Relaxed surfaces of Sm4RhIn (F-43m)

Miller indices refer to the conventional cell with roughly a = 13.9 Å. A slab's termination, or an adsorbate's site, needn't be the most stable one. Unless it was free, the lattice is the bulk crystal's, which may come from another functional.

A (111) slab (8 In, 8 Rh and 32 Sm atoms), relaxed in r2SCAN with the first 20 atoms held:
48
Lattice="9.8127 0 0 -4.9064 8.4981 0 0 0 29.7853" pbc="T T F"
Sm 0 3.514 12.048
Sm -1.864 6.741 12.048
Sm 1.864 6.741 12.048
In 1.6 0.924 13.88
In 8.213 0.924 13.88
Rh 0 5.665 13.943
In 4.906 6.651 13.88
Sm 4.906 0.692 14.043
Sm 3.053 3.903 14.043
Sm 6.76 3.903 14.043
Sm 0 3.421 15.742
Sm -1.944 6.788 15.742
Sm 1.944 6.788 15.742
In 0 0 16.492
Sm 3.043 1.757 17.017
Sm 6.77 1.757 17.017
Sm 4.906 4.984 17.017
Rh -2.117 4.443 17.4
Rh 2.117 4.443 17.4
Rh 0 8.11 17.4
Sm 1.907 1.101 7.785
Sm 7.905 1.101 7.785
Sm 4.906 6.296 7.785
In 4.906 2.833 8.398
Sm -1.906 4.565 9.026
Sm 1.906 4.565 9.026
Sm 0 7.867 9.026
Rh 0 2.434 9.352
Rh -2.798 7.281 9.352
Rh 2.798 7.281 9.352
Sm 0 0 10.856
Sm 3.064 1.769 10.991
Sm 6.748 1.769 10.991
Sm 4.906 4.96 10.991
Sm 0 5.665 18.85
Sm 0 2.109 19.214
Sm -3.08 7.444 19.214
Sm 3.08 7.444 19.214
Sm 4.906 0.634 19.999
Sm 3.002 3.932 19.999
Sm 6.81 3.932 19.999
Rh 4.906 2.833 21.723
In 0 3.834 21.859
In -1.586 6.581 21.859
In 1.586 6.581 21.859
Sm 2.295 1.325 22.178
Sm 7.517 1.325 22.178
Sm 4.906 5.848 22.178

A (111) slab (8 In, 8 Rh and 32 Sm atoms), relaxed in r2SCAN with the first 21 atoms held:
48
Lattice="9.8127 0 0 -4.9064 8.4981 0 0 0 30.4519" pbc="T T F"
In 4.906 2.833 12.174
Sm -1.864 4.589 12.699
Sm 1.864 4.589 12.699
Sm 0 7.817 12.699
Rh 0 2.445 13.082
Rh -2.789 7.276 13.082
Rh 2.789 7.276 13.082
Sm 0 0 14.598
Sm 3.053 1.762 14.71
Sm 6.76 1.762 14.71
Sm 4.906 4.973 14.71
Sm 0 3.514 15.742
Sm -1.864 6.741 15.742
Sm 1.864 6.741 15.742
In 1.6 0.924 17.573
In 8.213 0.924 17.573
Rh 0 5.665 17.637
In 4.906 6.651 17.573
Sm 4.906 0.692 17.737
Sm 3.053 3.903 17.737
Sm 6.76 3.903 17.737
Sm 1.97 1.137 7.925
Sm 7.843 1.137 7.925
Sm 4.906 6.224 7.925
Rh 0 0 9.481
In 4.906 0.966 9.565
In 3.29 3.766 9.565
In 6.523 3.766 9.565
Sm 0 3.506 9.718
Sm -1.87 6.745 9.718
Sm 1.87 6.745 9.718
Sm 1.948 1.125 11.427
Sm 7.864 1.125 11.427
Sm 4.906 6.248 11.427
Sm 0 3.411 19.377
Sm -1.952 6.793 19.377
Sm 1.952 6.793 19.377
In 0 0 20.261
Sm 2.98 1.72 20.744
Sm 6.833 1.72 20.744
Sm 4.906 5.057 20.744
Rh -2.133 4.434 21.049
Rh 2.133 4.434 21.049
Rh 0 8.129 21.049
Sm 0 5.665 22.281
Sm 0 2.275 22.576
Sm -2.937 7.361 22.576
Sm 2.937 7.361 22.576

A (100) slab (8 In, 8 Rh and 32 Sm atoms), relaxed in r2SCAN with the first 17 atoms held:
48
Lattice="9.8127 0 0 0 9.8127 0 0 0 28.4961" pbc="T T F"
Sm 4.906 4.906 11.849
Sm 3.043 1.864 12.696
Sm 6.77 1.864 12.696
Sm 3.043 7.949 12.696
Sm 6.77 7.949 12.696
Sm 0 0 13.544
In 0 3.307 13.827
In 0 6.506 13.827
Rh 4.906 2.789 14.669
Rh 4.906 7.023 14.669
Sm 2.962 4.906 14.791
Sm 6.85 4.906 14.791
Sm 4.906 0 15.332
Sm 1.854 1.854 16.166
Sm 7.959 1.854 16.166
Sm 1.854 7.959 16.166
Sm 7.959 7.959 16.166
Sm 1.752 0 7.872
Sm 8.061 0 7.872
Rh 0 2.196 8.029
Rh 0 7.617 8.029
Sm 0 4.906 8.338
Sm 2.944 3.03 9.176
Sm 6.868 3.03 9.176
Sm 2.944 6.783 9.176
Sm 6.868 6.783 9.176
Sm 4.906 0 10.099
Rh 2.16 0 10.674
Rh 7.652 0 10.674
Sm 0 1.922 10.685
Sm 0 7.891 10.685
In 1.615 4.906 11.519
In 8.197 4.906 11.519
Sm 0 4.906 16.998
Sm 4.906 2.957 17.509
Sm 4.906 6.855 17.509
Rh 2.782 4.906 17.746
Rh 7.03 4.906 17.746
In 3.28 0 18.446
In 6.533 0 18.446
Sm 0 0 18.699
Sm 1.978 3.031 19.579
Sm 7.834 3.031 19.579
Sm 1.978 6.782 19.579
Sm 7.834 6.782 19.579
Sm 4.906 4.906 20.454
In 4.906 1.509 20.587
In 4.906 8.303 20.587

A (311) slab (12 In, 12 Rh and 48 Sm atoms), relaxed in r2SCAN with the first 28 atoms held:
72
Lattice="9.8127 0 0 -4.9064 16.2725 0 0 0 27.8404" pbc="T T F"
Rh 4.906 9.95 11.742
Sm 0 12.952 11.914
Sm -3.043 14.999 11.942
Sm 3.043 14.999 11.942
In 3.307 1.962 12.216
In 6.506 1.962 12.216
Sm 0 1.841 12.473
Sm 4.906 5.052 12.608
Sm 0 7.041 12.948
Rh 2.789 6.758 13.548
Rh 7.023 6.758 13.548
Sm -1.854 10.158 13.495
Sm 1.854 10.158 13.495
Sm 4.906 12.19 13.531
In 0 15.823 13.581
Rh 4.906 14.996 14.121
Sm 4.906 8.569 14.266
Sm 1.864 4.232 14.537
Sm 7.949 4.232 14.537
In 4.906 2.444 14.945
Sm 1.944 0.586 15.134
Sm 7.869 0.586 15.134
Sm -1.854 13.511 15.076
Sm 1.854 13.511 15.076
Rh 0 2.553 15.926
Sm 4.906 5.556 16.098
Sm -1.864 7.603 16.126
Sm 1.864 7.603 16.126
Sm 2.966 6.271 7.909
Sm 6.847 6.271 7.909
Sm 0 3.82 8.012
In -1.541 9.357 8.198
In 1.541 9.357 8.198
Sm 4.906 9.317 8.351
Sm 0 12.5 8.415
Sm 4.906 14.202 8.765
Sm 1.821 1.03 9.194
Sm 7.992 1.03 9.194
Sm 4.906 3.333 9.438
In 0 6.897 9.407
Rh -2.084 14.211 9.52
Rh 2.084 14.211 9.52
Rh 4.906 6.093 9.828
Sm 0 15.922 10.174
Sm -3.012 11.633 10.371
Sm 3.012 11.633 10.371
In 0 9.909 10.809
Sm 1.849 4.585 10.859
Sm 7.964 4.585 10.859
Sm 2.965 7.974 10.977
Sm 6.848 7.974 10.977
In 3.294 10.811 16.41
In 6.519 10.811 16.41
Sm 0 10.816 16.643
Sm 4.906 13.881 16.74
Sm 0 15.889 17.074
Sm 0 4.713 17.541
Rh -2.697 15.546 17.534
Rh 2.697 15.546 17.534
Sm 3.021 2.649 17.74
Sm 6.791 2.649 17.74
In 4.906 8.259 17.949
Sm 0 0.871 18.338
Rh 0 7.46 18.41
Sm -2.106 13.101 18.795
Sm 2.106 13.101 18.795
In 4.906 11.194 19.066
Sm 2.679 5.999 19.156
Sm 7.134 5.999 19.156
Sm -1.958 9.456 19.254
Sm 1.958 9.456 19.254
Rh 0 11.393 19.325

A (110) slab (12 In, 12 Rh and 48 Sm atoms), relaxed in r2SCAN with the first 24 atoms held:
72
Lattice="9.8127 0 0 0 13.8773 0 0 0 28.5794" pbc="T T F"
Sm 0 0.834 12.636
Sm 4.906 2.622 12.636
Rh 2.789 5.442 12.636
Rh 7.023 5.442 12.636
Sm 0 6.105 12.636
Sm 2.962 8.313 12.636
Sm 6.85 8.313 12.636
Sm 4.906 11.256 12.636
In 1.6 11.539 12.636
In 8.213 11.539 12.636
In 0 9.277 14.236
Sm 3.053 0 14.49
Sm 6.76 0 14.49
Sm 1.864 3.469 14.5
Sm 7.949 3.469 14.5
Sm 4.906 5.564 14.58
Rh 4.906 8.436 14.753
Rh 0 1.497 15.426
Sm 0 12.503 15.599
Sm 1.854 6.939 15.689
Sm 7.959 6.939 15.689
Sm 3.043 10.408 15.679
Sm 6.77 10.408 15.679
In 4.906 2.338 15.943
Sm 0 10.158 7.646
Sm 1.964 1.367 7.713
Sm 7.848 1.367 7.713
Sm 0 4.365 7.735
Sm 4.906 12.821 7.663
In 3.357 4.536 7.831
In 6.456 4.536 7.831
Sm 4.906 7.543 7.819
Rh 2.204 12.433 8.116
Rh 7.608 12.433 8.116
In 4.906 2.24 9.229
Sm 1.812 6.921 9.509
Sm 8.001 6.921 9.509
Rh 0 1.686 9.64
Sm 2.991 10.355 9.683
Sm 6.821 10.355 9.683
Sm 0 12.705 9.804
Rh 4.906 8.403 10.436
Sm 4.906 5.592 10.724
Sm 3.112 13.806 10.716
Sm 6.701 13.806 10.716
Sm 1.884 3.456 10.762
Sm 7.928 3.456 10.762
In 0 9.302 10.93
Sm 1.925 1.449 17.514
Sm 7.888 1.449 17.514
Sm 4.906 7.699 17.51
Sm 0 4.437 17.551
In 3.279 4.609 17.581
In 6.533 4.609 17.581
Sm 0 9.411 17.621
Sm 4.906 13.082 17.569
Rh 2.176 12.424 17.667
Rh 7.636 12.424 17.667
In 4.906 2.265 19.267
Sm 0 12.521 19.324
Sm 3.065 10.366 19.391
Sm 6.747 10.366 19.391
Sm 1.94 7.049 19.584
Sm 7.873 7.049 19.584
Rh 0 1.65 19.68
Rh 4.906 8.036 20.142
Sm 2.901 0.025 20.444
Sm 6.912 0.025 20.444
Sm 1.879 3.458 20.403
Sm 7.934 3.458 20.403
Sm 4.906 5.43 20.466
In 0 9.556 20.707

A (331) slab (16 In, 16 Rh and 64 Sm atoms), relaxed in r2SCAN with the first 39 atoms held:
96
Lattice="9.8127 0 0 4.9064 21.3863 0 0 0 28.2644" pbc="T T F"
In 3.307 4.478 12.021
In 6.506 4.478 12.021
Sm 9.813 4.202 12.086
Sm 9.813 12.615 12.101
Sm 7.949 17.582 12.059
Sm 11.676 17.582 12.059
Sm 3.043 10.558 12.503
Sm 6.77 10.558 12.503
Sm 1.944 1.338 12.761
Sm 7.869 1.338 12.761
Sm 6.76 14.207 12.864
Sm 12.865 14.207 12.864
Sm 1.854 7.179 13.289
Sm 7.959 7.179 13.289
Sm 9.813 20.575 13.268
Rh 7.023 19.929 13.42
Rh 12.602 19.929 13.42
Rh 4.906 8.851 13.856
In 4.906 2.643 14.097
Sm 4.906 17.184 14.067
In 9.813 9.788 14.167
Sm 9.813 15.444 14.477
Sm 4.906 6.095 14.684
Rh 9.813 1.943 14.794
Sm 1.864 4.075 15.243
Sm 7.949 4.075 15.243
In 8.213 12.357 15.205
In 11.412 12.357 15.205
Sm 4.906 12.081 15.27
Sm 4.906 20.494 15.284
Sm 7.949 18.437 15.687
Sm 11.676 18.437 15.687
Sm 2.962 9.217 15.945
Sm 6.85 9.217 15.945
Sm 3.053 0.7 16.048
Sm 6.76 0.7 16.048
Sm 9.813 7.067 16.452
Sm 6.76 15.058 16.473
Sm 12.865 15.058 16.473
In 9.813 8.569 7.842
Sm 4.906 20.764 8.328
Sm 9.813 11.785 8.457
Rh 4.906 7.322 8.726
Sm 3.021 9.687 8.911
Sm 6.792 9.687 8.911
Sm 9.813 17.727 8.867
Sm 4.906 4.685 8.97
In 6.475 17.953 9
In 13.151 17.953 9
Sm 1.927 2.681 9.483
Sm 7.886 2.681 9.483
Sm 1.922 6.416 9.521
Sm 7.891 6.416 9.521
Sm 7.891 14.897 9.595
Sm 11.734 14.897 9.595
Sm 4.906 12.694 10.098
Sm 7.985 20.641 10.122
Sm 11.641 20.641 10.122
Rh 7.677 12.059 10.238
Rh 11.948 12.059 10.238
Rh 9.813 1.032 10.556
In 4.906 1.891 10.924
Sm 9.813 9.193 10.858
In 4.906 16.082 10.909
Sm 4.906 7.532 11.349
Rh 9.813 15.467 11.544
Sm 4.906 19.644 11.562
Rh 2.721 6.466 16.741
Rh 7.092 6.466 16.741
Rh 9.813 16.86 17.116
In 9.813 10.437 17.412
Sm 4.906 3.375 17.457
In 4.906 17.686 17.462
Sm 9.813 1.838 17.574
Sm 9.813 14.01 17.668
Rh 4.906 9.858 17.984
Sm 4.906 6.873 18.354
Sm 2.975 11.904 18.414
Sm 6.838 11.904 18.414
In 6.497 20.221 18.377
Sm 9.813 20.186 18.354
In 13.128 20.221 18.377
Sm 1.849 4.825 18.893
Sm 7.964 4.825 18.893
Sm 1.98 8.5 19.092
Sm 7.833 8.5 19.092
Sm 7.906 17.186 19.126
Sm 11.72 17.186 19.126
Rh 7.61 14.447 19.37
Rh 12.016 14.447 19.37
Sm 4.906 14.978 19.659
Sm 2.576 1.583 19.876
Sm 7.237 1.583 19.876
Rh 9.813 2.92 19.973
In 4.906 4.099 20.377
Sm 9.813 14.181 21.001

A (511) slab (16 In, 16 Rh and 64 Sm atoms), relaxed in r2SCAN with the first 43 atoms held:
96
Lattice="9.8127 0 0 -4.9064 25.4942 0 0 0 25.3385" pbc="T T F"
Sm -3.043 19.924 10.576
Sm 3.043 19.924 10.576
Sm 4.906 11.558 10.948
Rh 4.906 14.422 11.069
Sm 4.906 4.365 11.209
Sm 0 6.383 11.218
Sm 1.854 9.547 11.246
Sm 7.959 9.547 11.246
In 3.307 1.252 11.33
In 6.506 1.252 11.33
In 0 18.227 11.271
Sm 0 1.175 11.603
Sm -3.043 23.51 11.59
Sm 3.043 23.51 11.59
Sm -2.962 16.426 11.763
Sm 2.962 16.426 11.763
Rh 2.789 6.202 11.856
Rh 7.023 6.202 11.856
Sm 0 21.487 11.899
Rh 4.906 18.497 12.222
Sm 4.906 8.106 12.267
Sm -1.854 13.115 12.255
Sm 1.854 13.115 12.255
In 0 24.591 13.071
Sm 1.864 3.872 13.246
Sm 7.949 3.872 13.246
Sm 4.906 21 13.619
Rh 4.906 23.864 13.74
In 4.906 2.176 13.942
Sm 4.906 13.807 13.88
Sm 0 15.825 13.888
Sm -1.854 18.989 13.917
Sm 1.854 18.989 13.917
In 3.307 10.694 14.001
In 6.506 10.694 14.001
Sm 1.864 7.459 14.261
Sm 7.949 7.459 14.261
Sm 0 10.617 14.273
Sm 1.944 0.374 14.434
Sm 7.869 0.374 14.434
Rh -2.789 15.644 14.527
Rh 2.789 15.644 14.527
Sm 4.906 5.435 14.569
In 0 5.947 8.019
Sm 2.986 10.426 8.055
Sm 6.827 10.426 8.055
Sm 4.906 2.047 8.376
In 0 8.85 8.519
Sm 0 20.492 8.513
Rh 4.906 4.622 8.564
Sm 4.906 22.189 8.572
Sm -3.084 25.307 8.567
Sm 3.084 25.307 8.567
In -1.549 17.346 8.774
In 1.549 17.346 8.774
Sm 4.906 17.343 8.923
Sm 3.05 14.209 9.004
Sm 6.763 14.209 9.004
Sm 3.061 6.888 9.1
Sm 6.752 6.888 9.1
Sm 0 11.955 9.29
Rh -2.093 22.373 9.328
Rh 2.093 22.373 9.328
Sm 1.879 3.63 9.434
Sm 7.933 3.63 9.434
Rh 4.906 9.127 9.511
Sm 0 24.156 9.687
In 0 15.146 10.387
Rh 0 2.436 14.909
Sm 4.906 17.533 14.875
Sm -1.888 22.57 14.999
Sm 1.888 22.57 14.999
In 4.906 8.407 15.933
Sm -1.936 13.271 15.893
Sm 1.936 13.271 15.893
Sm 0 4.868 16.137
Rh 0 7.69 16.52
In 4.906 11.586 16.527
Sm 3.045 2.771 16.632
Sm 6.768 2.771 16.632
In -3.362 20.089 16.582
In 3.362 20.089 16.582
Sm 4.906 23.342 16.599
Sm 0 25.099 16.628
Sm -1.931 16.96 16.789
Sm 1.931 16.96 16.789
Sm 0 20.243 16.847
Rh 0 11.591 16.984
Rh -2.688 25.256 17.001
Rh 2.688 25.256 17.001
Sm 1.973 9.745 17.078
Sm 7.84 9.745 17.078
Sm 4.906 14.719 17.15
Sm 2.753 6.339 17.484
Sm 7.059 6.339 17.484
Sm 0 1.306 17.559

A (211) slab (16 In, 16 Rh and 64 Sm atoms), relaxed in r2SCAN with the first 42 atoms held:
96
Lattice="9.8127 0 0 0 24.0361 0 0 0 26.4027" pbc="T T F"
Sm 1.854 21.544 11.245
Sm 7.959 21.544 11.245
Sm 1.864 15.543 11.251
Sm 7.949 15.543 11.251
Rh 2.117 7.148 11.397
Rh 7.696 7.148 11.397
Sm 2.962 0.794 11.885
Sm 6.85 0.794 11.885
Sm 3.043 4.487 11.931
Sm 6.77 4.487 11.931
Sm 3.053 10.504 11.937
Sm 6.76 10.504 11.937
In 0 2.656 12.022
In 3.307 18.68 12.084
In 6.506 18.68 12.084
Sm 0 12.5 12.326
Sm 0 18.516 12.315
Sm 0 8.806 12.419
Rh 4.906 2.593 13.007
In 4.906 16.068 13.007
Sm 4.906 21.655 13.007
Rh 0 15.16 13.395
Sm 0 5.52 13.699
Sm 0 23.555 13.688
Sm 3.043 7.531 14.083
Sm 6.77 7.531 14.083
Sm 3.053 13.532 14.078
Sm 6.76 13.532 14.078
Rh 2.789 23.172 14.23
Rh 7.023 23.172 14.23
Sm 1.944 16.818 14.718
Sm 7.869 16.818 14.718
Sm 1.854 2.492 14.77
Sm 7.959 2.492 14.77
Sm 1.864 20.512 14.764
Sm 7.949 20.512 14.764
In 1.6 10.668 14.916
In 8.213 10.668 14.916
In 4.906 18.68 14.854
Sm 4.906 10.504 15.148
Sm 4.906 4.487 15.159
Sm 4.906 0.794 15.252
Rh 0 6.86 7.954
Sm 0 15.449 8.062
Sm 0 21.285 8.308
Sm 2.776 5.49 8.368
Sm 7.037 5.49 8.368
Sm 2.953 23.671 8.561
Sm 6.859 23.671 8.561
Rh 2.667 15.379 8.758
Rh 7.146 15.379 8.758
Sm 1.816 18.328 8.983
Sm 7.997 18.328 8.983
Sm 1.776 8.754 9.059
Sm 8.037 8.754 9.059
Sm 1.903 12.514 9.107
Sm 7.909 12.514 9.107
In 1.593 2.616 9.337
In 8.219 2.616 9.337
In 4.906 10.559 9.26
Sm 4.906 2.574 9.503
Sm 4.906 20.53 9.601
Sm 4.906 16.803 9.656
In 0 0.016 10.176
Rh 0 10.67 10.22
Sm 0 5.599 10.261
Rh 4.906 23.173 10.431
Sm 4.906 13.518 10.703
Sm 4.906 7.483 10.819
Sm 0 13.598 15.769
In 0 8.042 15.895
Rh 0 18.556 16.112
Rh 4.906 7.071 16.441
Sm 4.906 15.519 16.479
Sm 4.906 21.508 16.65
Sm 1.843 5.393 16.832
Sm 7.97 5.393 16.832
Rh 2.227 15.103 16.848
Rh 7.585 15.103 16.848
Sm 1.926 23.564 16.882
Sm 7.887 23.564 16.882
Sm 2.894 8.8 17.579
Sm 6.919 8.8 17.579
In 0 10.623 17.641
Sm 2.943 18.342 17.555
Sm 6.87 18.342 17.555
In 3.288 2.659 17.725
In 6.525 2.659 17.725
Sm 2.816 12.478 17.679
Sm 6.997 12.478 17.679
Rh 4.906 10.69 17.867
Sm 0 20.468 17.893
Sm 0 2.464 17.968
Sm 0 16.397 17.985
In 4.906 0.218 18.438
Sm 4.906 5.431 18.604

A (100) slab (16 In, 16 Rh and 64 Sm atoms), relaxed in r2SCAN:
96
Lattice="13.8773 0 0 0 13.8773 0 0 0 29.3373" pbc="T T F"
Sm 13.575 4.076 7.913
Sm 11.015 6.636 7.913
Sm 2.862 7.241 7.913
Sm 0.302 9.801 7.913
Sm 10.214 3.276 8.731
Sm 3.663 10.602 8.731
Sm 1.503 1.2 9.089
Sm 5.738 5.436 9.089
Sm 8.139 8.442 9.089
Sm 12.374 12.677 9.089
Rh 12.619 1.677 9.258
Rh 8.616 5.68 9.258
Rh 5.261 8.197 9.258
Rh 1.258 12.2 9.258
In 2.38 4.559 9.887
In 11.497 9.319 9.887
In 4.629 2.309 10.12
In 9.248 11.568 10.12
Sm 6.939 0 10.207
Sm 0 6.939 10.193
Sm 10.397 0.807 11.241
Sm 7.746 3.458 11.241
Sm 6.131 10.419 11.241
Sm 3.48 13.07 11.241
Sm 13.039 3.447 11.264
Sm 10.385 6.1 11.264
Sm 3.492 7.777 11.264
Sm 0.839 10.431 11.264
Sm 0 0 12.077
Sm 6.939 6.939 12.077
In 2.335 2.311 12.269
In 4.628 4.604 12.269
In 9.249 9.274 12.269
In 11.542 11.567 12.269
Rh 8.465 1.526 13.241
Rh 12.372 5.434 13.24
Sm 1.374 5.565 13.228
Sm 12.503 8.312 13.228
Rh 1.505 8.444 13.24
Rh 5.413 12.351 13.241
Sm 5.602 1.336 13.27
Sm 8.275 12.541 13.27
Sm 10.418 3.48 13.895
Sm 3.459 10.398 13.895
Sm 11.237 0.021 14.666
Sm 0.021 2.641 14.671
Sm 6.959 4.298 14.666
Sm 4.298 6.918 14.671
Sm 9.579 6.959 14.671
Sm 6.918 9.579 14.666
Sm 13.857 11.237 14.671
Sm 2.641 13.857 14.666
Sm 3.48 3.459 15.442
Sm 10.398 10.418 15.442
Sm 8.312 1.374 16.109
Rh 5.434 1.505 16.097
Rh 1.526 5.413 16.096
Sm 12.541 5.602 16.068
Sm 1.336 8.275 16.068
Rh 12.351 8.465 16.096
Rh 8.444 12.372 16.097
Sm 5.565 12.503 16.109
In 11.567 2.335 17.068
In 9.274 4.628 17.068
In 4.604 9.249 17.068
In 2.311 11.542 17.068
Sm 0 0 17.261
Sm 6.939 6.939 17.261
Sm 3.447 0.839 18.073
Sm 0.807 3.48 18.096
Sm 6.1 3.492 18.073
Sm 3.458 6.131 18.096
Sm 10.419 7.746 18.096
Sm 7.777 10.385 18.073
Sm 13.07 10.397 18.096
Sm 10.431 13.039 18.073
Sm 6.939 0 19.145
Sm 0 6.939 19.13
In 11.568 4.629 19.217
In 2.309 9.248 19.217
In 9.319 2.38 19.45
In 4.559 11.497 19.45
Rh 1.677 1.258 20.079
Rh 5.68 5.261 20.079
Rh 8.197 8.616 20.079
Rh 12.2 12.619 20.079
Sm 12.677 1.503 20.249
Sm 8.442 5.738 20.249
Sm 5.436 8.139 20.249
Sm 1.2 12.374 20.249
Sm 3.276 3.663 20.606
Sm 10.602 10.214 20.606
Sm 4.076 0.302 21.424
Sm 6.636 2.862 21.424
Sm 7.241 11.015 21.424
Sm 9.801 13.575 21.424
